Relaxed surfaces of Zn2SbNi3O8 (P4332)

Miller indices refer to the conventional cell with roughly a = 8.4 Å. A slab's termination, or an adsorbate's site, needn't be the most stable one. Unless it was free, the lattice is the bulk crystal's, which may come from another functional.

A (100) slab with OH added as an adsorbate (HNi12O33Sb4Zn8, net moment 3 μB), relaxed in r2SCAN with the first 29 atoms held:
58
Lattice="8.3579 0 0 0 8.3639 0 0 0 22.777" pbc="T T F"
O 5.535 1.216 6.754
O 3.375 3.176 6.837
O 5.186 5.129 6.806
O 0.932 0.882 6.901
O 2.902 7.182 6.941
O 7.542 7.558 6.858
Ni 7.442 1.039 7.036
O 7.257 2.946 7.047
Ni 3.144 5.202 6.973
Ni 1.02 7.398 7.028
Zn 4.378 8.198 6.97
Sb 5.305 3.219 7.095
O 1.111 5.483 7.077
Zn 2.08 2.064 7.927
Zn 6.42 6.325 7.898
O 5.124 7.416 8.887
O 7.25 1.117 9.008
O 5.313 3.07 9.029
Sb 1.038 5.217 9.042
O 3.028 5.261 8.989
O 1.104 7.212 9.047
O 1.018 3.237 9.118
O 7.416 5.129 9.108
Ni 3.121 7.289 9.087
O 3.216 0.988 9.213
Ni 5.324 1.021 9.185
Ni 7.36 3.063 9.177
Zn 8.347 0.041 10.102
Zn 4.19 4.223 10.175
O 0.9 5.188 11.084
Ni 5.231 7.27 11.132
O 3.193 7.42 11.144
Sb 3.156 1.04 11.226
O 5.134 0.966 11.156
Ni 1.04 3.124 11.2
O 3.055 3.05 11.219
O 7.397 3.353 11.217
Ni 7.278 5.241 11.16
O 5.406 5.286 11.209
O 1.162 1.115 11.252
O 7.256 7.172 11.315
Zn 6.186 2.2 12.308
Zn 2.101 6.308 12.374
O 3.078 1.307 13.184
Ni 3.187 3.219 13.227
Ni 5.124 5.207 13.172
O 5.273 7.095 13.161
Ni 1.041 1.018 13.264
O 7.392 1.006 13.272
O 1.296 3.015 13.336
O 3.274 5.07 13.315
O 7.047 5.345 13.318
O 5.02 3.37 13.354
O 0.837 7.385 13.393
Sb 7.23 7.428 13.406
Zn 8.326 4.142 13.589
O 7.175 7.344 15.352
H 6.271 7.505 15.647

A (100) slab with O2H added as an adsorbate (HNi12O34Sb4Zn8, net moment 3 μB), relaxed in r2SCAN with the first 29 atoms held:
59
Lattice="8.3579 0 0 0 8.3639 0 0 0 22.777" pbc="T T F"
O 5.535 1.216 6.754
O 3.375 3.176 6.837
O 5.186 5.129 6.806
O 0.932 0.882 6.901
O 2.902 7.182 6.941
O 7.542 7.558 6.858
Ni 7.442 1.039 7.036
O 7.257 2.946 7.047
Ni 3.144 5.202 6.973
Ni 1.02 7.398 7.028
Zn 4.378 8.198 6.97
Sb 5.305 3.219 7.095
O 1.111 5.483 7.077
Zn 2.08 2.064 7.927
Zn 6.42 6.325 7.898
O 5.124 7.416 8.887
O 7.25 1.117 9.008
O 5.313 3.07 9.029
Sb 1.038 5.217 9.042
O 3.028 5.261 8.989
O 1.104 7.212 9.047
O 1.018 3.237 9.118
O 7.416 5.129 9.108
Ni 3.121 7.289 9.087
O 3.216 0.988 9.213
Ni 5.324 1.021 9.185
Ni 7.36 3.063 9.177
Zn 8.347 0.041 10.102
Zn 4.19 4.223 10.175
O 0.918 5.188 11.072
Ni 5.236 7.273 11.136
O 3.215 7.439 11.138
O 5.134 0.972 11.175
Sb 3.15 1.065 11.229
Ni 1.004 3.146 11.243
O 3.038 3.069 11.231
O 7.374 3.312 11.169
Ni 7.275 5.194 11.166
O 5.385 5.29 11.216
O 1.147 1.123 11.269
O 7.274 7.158 11.301
Zn 2.153 6.269 12.292
Zn 6.225 2.195 12.351
O 3.031 1.339 13.191
Ni 3.162 3.239 13.239
Ni 5.154 5.183 13.185
O 7.103 5.262 13.203
O 5.321 7.071 13.217
Ni 1.02 1.082 13.275
Sb 7.273 7.349 13.337
O 7.378 0.93 13.377
O 1.252 3.127 13.352
O 5.006 3.355 13.353
O 3.282 5.087 13.357
O 0.921 7.395 13.357
Zn 0.216 4.455 14.057
H 0.96 6.602 14.903
O 7.492 6.867 15.335
O 0.326 6.013 15.404
